Relaxed surfaces of As6Cu5NiCa6 (Amm2)

Miller indices refer to the conventional cell with roughly a = 8.1 Å, b = 12.5 Å, c = 7.2 Å. A slab's termination, or an adsorbate's site, needn't be the most stable one. Unless it was free, the lattice is the bulk crystal's, which may come from another functional.

A (231) slab (24 As, 24 Ca, 20 Cu and 4 Ni atoms), relaxed in r2SCAN with the first 36 atoms held:
72
Lattice="10.8525 0 0 -0.0652 12.4251 0 0 0 24.1326" pbc="T T F"
As 9.113 0.08 10.229
As 9.088 4.2 10.232
As 9.058 8.349 10.241
Cu 3.654 10.363 10.204
Cu 3.624 2.144 10.287
As 3.575 6.085 10.319
Ca 0.534 6.261 10.628
Ca 6.051 0.049 10.68
Ca 0.585 2.101 10.737
Ca 5.978 4.235 10.737
Ca 5.896 8.313 10.664
Ca 0.461 10.447 10.686
As 2.985 0.002 11.019
Cu 8.298 2.14 11.134
Ni 2.848 4.176 11.149
Cu 8.276 6.281 11.134
Cu 8.248 10.406 11.141
As 2.749 8.452 11.234
As 6.698 2.153 12.935
Cu 1.294 4.167 12.898
As 6.687 6.309 12.923
As 6.663 10.429 12.926
Cu 1.198 8.373 12.981
As 1.149 12.314 13.013
Ca 9.026 0.064 13.323
Ca 3.536 2.116 13.358
Ca 8.953 4.25 13.38
Ca 3.626 6.277 13.374
Ca 9.012 8.329 13.432
Ca 3.553 10.463 13.432
As 0.559 6.23 13.713
Cu 5.916 0.084 13.828
Cu 5.888 4.21 13.835
Cu 5.872 8.368 13.828
Ni 0.422 10.405 13.843
As 0.389 2.255 13.929
As 5.984 12.35 7.339
As 0.566 6.292 7.563
As 0.724 2.145 7.699
Cu 5.902 4.132 7.716
As 0.682 10.423 7.676
Ca 2.907 0.064 7.837
Cu 5.91 8.555 7.777
Ca 2.761 4.296 7.937
As 5.445 6.333 7.95
Ca 2.789 8.268 8.034
Ca 8.415 2.01 8.079
Ca 8.485 6.294 8.08
Ca 8.4 10.491 8.082
Cu 10.667 8.361 8.445
Cu 10.775 0.066 8.472
As 5.263 2.083 8.516
Cu 10.689 4.193 8.451
Ni 5.275 10.604 8.521
Cu 9.656 2.169 15.651
As 4.335 4.229 15.736
As 4.277 8.381 15.715
Cu 9.779 10.437 15.7
As 4.374 0.079 15.768
Ca 1.15 0.061 15.925
Ca 1.064 4.399 15.941
Ca 1.032 8.292 15.889
Ca 6.8 2.102 16.019
Ca 6.789 6.312 16.004
Ca 6.703 10.501 16.029
Cu 3.731 2.154 16.335
Ni 8.966 4.292 16.272
As 8.984 0.082 16.433
Cu 3.741 6.302 16.365
Cu 3.608 10.436 16.355
As 8.79 8.491 16.528
As 9.721 6.276 16.791

A (111) slab (18 As, 18 Ca, 15 Cu and 3 Ni atoms), relaxed in r2SCAN with the first 21 atoms held:
54
Lattice="7.2066 0 0 3.6524 10.2194 0 0 0 29.4095" pbc="T T F"
As 1.245 0.218 11.963
Cu 3.581 0.164 12.034
Ca 5.906 7.466 12.443
Cu 4.739 4.628 12.877
As 7.126 4.635 12.868
Ca 5.936 1.703 13.271
As 8.196 9.078 13.738
As 3.655 9.002 13.838
Ca 2.363 6.234 14.052
As 3.52 3.381 14.506
Cu 8.317 3.379 14.508
Ca 2.254 0.53 14.957
Ni 4.749 7.839 15.357
Cu 7.089 7.827 15.373
Ca 5.936 5.011 15.804
As 7.09 2.131 16.139
Cu 4.697 2.12 16.152
Ca 9.57 9.517 16.566
As 8.452 6.661 16.896
Cu 3.581 6.607 16.967
Ca 2.254 3.69 17.375
Ca 6.022 0.909 7.799
As 3.595 8.462 7.889
Cu 8.585 8.231 8.318
Ca 2.335 5.398 8.506
As 3.637 2.549 8.659
As 0.986 2.659 8.785
Ca 5.938 9.988 9.118
Cu 4.664 7.131 9.532
As 7.046 7.107 9.572
Ca 5.893 4.27 10.041
Ni 4.689 1.456 10.335
Cu 7.074 1.427 10.485
Ca 9.627 8.772 10.946
As 3.514 5.861 11.211
Cu 8.315 5.912 11.223
Ca 2.369 3.041 11.577
Cu 1.076 0.843 17.825
As 3.471 0.872 17.798
Ca 5.956 8.172 18.196
As 7.171 5.234 18.683
As 4.482 5.347 18.69
Ca 5.867 2.448 19.047
As 10.653 9.829 19.4
Cu 8.258 9.806 19.484
Ca 9.397 7.066 19.9
Ni 8.38 4.129 20.187
Cu 3.48 4.186 20.423
Ca 2.497 1.33 20.808
Cu 4.937 8.795 20.786
As 7.156 8.551 21.188
Ca 6.069 5.796 21.399
Cu 7.032 3.015 21.676
As 4.76 3.063 21.96

A (101) slab (24 As, 24 Ca, 20 Cu and 4 Ni atoms), relaxed in r2SCAN with the first 24 atoms held:
72
Lattice="10.8198 0 0 0 12.5105 0 0 0 25.6091" pbc="T T F"
Cu 1.464 0 11.832
As 6.899 2.252 11.803
Cu 1.476 4.17 11.818
Ni 6.86 6.255 11.847
Cu 1.476 8.34 11.818
As 6.899 10.259 11.803
Ca 3.761 2.041 12.235
Ca 3.761 10.47 12.235
Ca 9.127 0 12.26
Ca 9.23 4.214 12.287
Ca 3.8 6.255 12.333
Ca 9.23 8.296 12.287
As 0.686 2.078 12.713
Cu 6.08 4.235 12.732
As 0.7 6.255 12.698
Cu 6.08 8.276 12.732
As 0.686 10.433 12.713
As 5.951 0 12.878
Ni 4.493 0 14.531
Cu 9.929 2.085 14.502
As 4.532 4.004 14.487
Cu 9.916 6.255 14.516
As 4.532 8.507 14.487
Cu 9.929 10.425 14.502
As 9.887 0 7.766
As 9.192 4.175 8.992
As 9.192 8.336 8.992
Cu 3.586 2.086 9.271
Cu 3.603 6.255 9.342
Cu 3.586 10.425 9.271
Ni 8.849 0 9.554
Ca 0.534 2.033 9.569
Ca 0.5 6.255 9.618
Ca 0.534 10.478 9.569
Ca 6.099 4.265 9.72
Ca 6.099 8.245 9.72
Ca 6.049 0 9.838
As 3.004 0 9.902
As 2.994 4.167 9.9
As 2.994 8.344 9.9
Cu 8.348 2.229 9.966
Cu 8.348 10.281 9.966
As 8.272 6.255 10.136
Ca 6.845 2.031 15.014
Ca 1.42 4.17 14.959
Ca 6.764 6.255 14.996
Ca 1.42 8.34 14.959
Ca 6.845 10.48 15.014
Ca 1.489 0 15.09
As 9.247 0 15.447
As 9.137 4.176 15.358
As 9.137 8.335 15.358
Cu 3.684 2.04 15.495
As 3.65 6.255 15.525
Cu 3.684 10.47 15.495
Ni 2.023 6.255 17.042
Cu 7.548 0 17.209
Cu 7.545 4.176 17.19
Cu 7.545 8.335 17.19
As 2.093 2.127 17.277
As 2.093 10.384 17.277
Ca 9.78 2.149 17.499
Ca 9.78 10.362 17.499
Ca 9.798 6.255 17.55
Ca 4.5 0 17.661
Ca 4.608 4.174 17.673
Ca 4.608 8.337 17.673
Cu 1.434 4.236 17.924
Cu 1.434 8.275 17.924
As 6.728 2.079 18
As 6.786 6.255 18.045
As 6.728 10.431 18

A (120) slab (18 As, 18 Ca, 15 Cu and 3 Ni atoms), relaxed in r2SCAN with the first 21 atoms held:
54
Lattice="7.1573 0 0 -3.5786 10.2454 0 0 0 29.4867" pbc="T T F"
Ca 1.217 4.17 12.069
Cu 0.008 1.374 12.464
As 2.349 1.233 12.647
Ca -2.409 8.642 12.939
Cu -1.192 5.82 13.341
As 3.541 5.82 13.341
Ca 4.748 2.999 13.742
As 5.927 0.163 14.034
Cu 3.586 0.022 14.217
Ca 1.217 7.471 14.613
Cu 2.368 4.547 14.992
As -0.017 4.552 14.986
Ca 1.169 1.672 15.464
Ni -1.172 9.034 15.818
As 3.781 9.034 15.818
Ca 4.748 6.15 16.172
As 3.562 3.27 16.649
Cu 5.946 3.274 16.643
Ca 4.796 0.351 17.023
Cu 0.008 7.8 17.418
As 2.349 7.659 17.601
As -1.234 4.89 7.569
Cu 3.684 4.869 7.84
Ca 4.581 2.071 8.066
As -0.1 9.596 8.289
Ca 0.919 6.67 8.73
Cu 2.142 9.403 8.682
As 2.12 3.755 9.07
Cu -0.172 3.653 9.161
Ca 1.253 0.874 9.678
Cu -1.17 8.345 10.015
As 3.608 8.336 10.078
Ca 4.764 5.508 10.475
Ni 5.893 2.49 10.885
As 3.682 2.674 10.862
Ca 1.128 9.952 11.248
As -0.013 7.048 11.694
Cu 2.363 7.086 11.68
Ca 1.168 4.837 17.916
As -0.023 2.043 18.312
Cu 2.404 1.997 18.305
Ca -2.408 9.397 18.648
As -1.173 6.524 19.019
Cu 3.584 6.365 19.122
Ca 4.8 3.666 19.522
Cu 6.023 0.73 19.994
As 3.649 0.814 19.976
Ca 1.177 8.137 20.419
Ni 2.061 5.343 20.581
Ca 1.138 2.458 21.02
As -0.099 5.291 21.193
Cu -1.439 9.93 21.287
As 3.503 9.606 21.645
Ca 4.578 6.875 21.708

A (231) slab (18 As, 18 Ca, 15 Cu and 3 Ni atoms), relaxed in RPBE with the first 18 atoms held:
54
Lattice="11.0788 0 0 -0.0624 12.6814 0 0 0 21.5761" pbc="T T F"
As 9.31 0.079 10.285
As 9.287 4.284 10.288
As 9.257 8.518 10.298
Cu 3.742 10.565 10.26
Cu 3.702 2.181 10.351
As 3.668 6.231 10.367
Ca 6.183 0.043 10.742
Ca 0.559 6.383 10.695
Ca 6.028 8.478 10.73
Ca 0.605 2.138 10.806
Ca 6.106 4.318 10.805
Ca 0.482 10.659 10.758
As 2.991 12.672 11.094
Cu 8.48 2.181 11.209
Ni 2.925 4.279 11.216
Cu 8.46 6.408 11.209
Cu 8.431 10.616 11.217
As 2.814 8.617 11.316
As 5.679 6.463 7.058
As 6.082 12.628 7.404
As 0.576 6.414 7.552
As 0.75 2.191 7.699
Cu 6.042 4.3 7.732
As 0.727 10.627 7.673
Cu 6.081 8.61 7.801
Ca 3.003 0.077 7.953
Ca 2.849 4.41 7.956
Ca 8.655 6.419 8.037
Ca 8.599 2.072 8.134
Ca 2.902 8.36 8.05
Ca 8.577 10.69 8.128
Cu 11.024 0.059 8.473
Cu 10.941 4.278 8.472
Cu 10.93 8.531 8.466
Ni 5.481 10.761 8.549
As 5.417 2.189 8.571
Cu 1.399 4.294 13.146
Cu 1.209 8.526 13.098
As 6.877 2.186 13.175
As 6.894 6.404 13.208
As 6.871 10.637 13.187
Ca 3.562 2.057 13.281
Ca 3.616 6.391 13.297
Ca 3.532 10.815 13.33
Ca 9.438 0.081 13.413
Ca 9.351 4.351 13.426
Ca 9.357 8.458 13.422
Cu 6.245 8.522 13.821
Ni 0.503 10.711 13.757
Cu 6.324 0.067 13.861
Cu 6.239 4.286 13.855
As 0.539 6.403 13.902
As 0.428 2.287 13.974
As 1.331 0.031 14.384

A (231) slab (18 As, 18 Ca, 15 Cu and 3 Ni atoms), relaxed in RPBE with the first 30 atoms held:
54
Lattice="11.0788 0 0 -0.0624 12.6814 0 0 0 21.5761" pbc="T T F"
As 5.679 6.463 5.808
As 6.082 12.628 6.154
As 0.576 6.414 6.302
As 0.75 2.191 6.449
As 0.727 10.627 6.423
Cu 6.042 4.3 6.482
Cu 6.081 8.61 6.551
Ca 3.003 0.077 6.703
Ca 2.849 4.41 6.706
Ca 8.655 6.419 6.787
Ca 2.902 8.36 6.8
Ca 8.599 2.072 6.884
Ca 8.577 10.69 6.878
Cu 11.024 0.059 7.223
Cu 10.941 4.278 7.222
Cu 10.93 8.531 7.216
As 5.417 2.189 7.321
Ni 5.481 10.761 7.299
As 9.31 0.079 9.035
As 9.287 4.284 9.038
As 9.257 8.518 9.048
Cu 3.742 10.565 9.01
Cu 3.702 2.181 9.101
As 3.668 6.231 9.117
Ca 0.559 6.383 9.445
Ca 6.183 0.043 9.492
Ca 6.028 8.478 9.48
Ca 0.482 10.659 9.508
Ca 0.605 2.138 9.556
Ca 6.106 4.318 9.555
As 3.04 12.673 9.838
Cu 8.453 2.185 10.009
Ni 2.984 4.277 10.042
Cu 8.419 6.399 9.955
As 2.896 8.558 10.042
Cu 8.407 10.621 10.008
Cu 1.238 8.525 11.804
Cu 1.402 4.287 11.924
Ca 3.569 2.046 12.043
As 6.883 2.183 11.957
As 6.903 6.401 11.966
As 6.874 10.634 11.966
Ca 3.634 6.376 12.07
Ca 3.534 10.803 12.072
Ca 9.441 0.079 12.17
Ca 9.359 4.352 12.18
Ca 9.377 8.453 12.165
Ni 0.52 10.702 12.485
Cu 6.322 0.063 12.625
Cu 6.232 4.287 12.606
As 0.561 6.41 12.642
Cu 6.248 8.516 12.575
As 0.426 2.272 12.719
As 1.333 0.017 13.147

A (231) slab with C added as an adsorbate (18 As, 1 C, 18 Ca, 15 Cu and 3 Ni atoms), relaxed in RPBE with the first 30 atoms held:
55
Lattice="11.0788 0 0 -0.0624 12.6814 0 0 0 21.5761" pbc="T T F"
As 1.331 0.031 5.943
As 0.428 2.287 6.352
As 0.539 6.403 6.424
Cu 6.324 0.067 6.465
Cu 6.239 4.286 6.471
Cu 6.245 8.522 6.506
Ni 0.503 10.711 6.569
Ca 9.438 0.081 6.913
Ca 9.351 4.351 6.9
Ca 9.357 8.458 6.904
Ca 3.562 2.057 7.045
Ca 3.616 6.391 7.029
Ca 3.532 10.815 6.996
As 6.894 6.404 7.118
As 6.871 10.637 7.139
As 6.877 2.186 7.151
Cu 1.399 4.294 7.18
Cu 1.209 8.526 7.228
As 2.814 8.617 9.01
Cu 8.48 2.181 9.117
Ni 2.925 4.279 9.11
Cu 8.46 6.408 9.117
Cu 8.431 10.616 9.109
As 2.991 12.672 9.232
Ca 0.605 2.138 9.52
Ca 6.106 4.318 9.521
Ca 6.183 0.043 9.584
Ca 0.559 6.383 9.631
Ca 6.028 8.478 9.596
Ca 0.482 10.659 9.569
As 9.354 0.074 9.934
As 9.209 4.298 10.025
As 3.687 6.25 9.986
As 9.179 8.509 10.035
Cu 3.696 2.186 10.078
Cu 3.768 10.553 10.23
Cu 11.047 0.066 11.811
As 5.438 2.269 11.766
Cu 10.915 4.257 11.809
Cu 10.869 8.511 11.845
C 4.647 9.78 11.76
Ni 5.836 11.039 11.902
Ca 8.642 2.09 12.17
Ca 8.691 10.706 12.219
Ca 8.599 6.413 12.323
Ca 3.051 0.018 12.382
Ca 2.843 4.416 12.394
Ca 2.735 8.318 12.416
As 0.786 2.186 12.588
Cu 5.855 8.558 12.585
Cu 6.012 4.364 12.657
As 0.677 10.624 12.662
As 0.504 6.372 12.777
As 6.331 0.223 13.086
As 5.786 6.461 13.529

A (231) slab (18 As, 18 Ca, 15 Cu and 3 Ni atoms), relaxed in RPBE with the first 30 atoms held:
54
Lattice="11.0788 0 0 -0.0624 12.6814 0 0 0 21.5761" pbc="T T F"
As 1.331 0.031 5.943
As 0.428 2.287 6.352
As 0.539 6.403 6.424
Cu 6.324 0.067 6.465
Cu 6.239 4.286 6.471
Cu 6.245 8.522 6.506
Ni 0.503 10.711 6.569
Ca 9.438 0.081 6.913
Ca 9.351 4.351 6.9
Ca 9.357 8.458 6.904
Ca 3.562 2.057 7.045
Ca 3.616 6.391 7.029
Ca 3.532 10.815 6.996
As 6.894 6.404 7.118
As 6.871 10.637 7.139
As 6.877 2.186 7.151
Cu 1.399 4.294 7.18
Cu 1.209 8.526 7.228
As 2.814 8.617 9.01
Cu 8.48 2.181 9.117
Ni 2.925 4.279 9.11
Cu 8.46 6.408 9.117
Cu 8.431 10.616 9.109
As 2.991 12.672 9.232
Ca 0.605 2.138 9.52
Ca 6.106 4.318 9.521
Ca 6.183 0.043 9.584
Ca 0.559 6.383 9.631
Ca 6.028 8.478 9.596
Ca 0.482 10.659 9.569
As 9.342 0.07 9.942
As 9.193 4.299 10.042
As 3.694 6.251 9.973
As 9.178 8.513 10.039
Cu 3.707 2.192 10.071
Cu 3.729 10.567 10.154
Cu 11.021 0.057 11.82
As 5.439 2.181 11.789
Cu 10.906 4.277 11.823
Cu 10.9 8.531 11.839
Ni 5.501 10.768 11.808
Ca 8.603 2.048 12.169
Ca 8.579 10.703 12.188
Ca 8.616 6.423 12.295
Ca 2.882 8.349 12.286
Ca 3.008 0.071 12.382
Ca 2.831 4.425 12.367
Cu 6.075 8.615 12.536
As 0.737 2.194 12.606
Cu 6.036 4.294 12.617
As 0.716 10.625 12.642
As 0.545 6.411 12.759
As 6.113 12.625 12.945
As 5.614 6.465 13.223
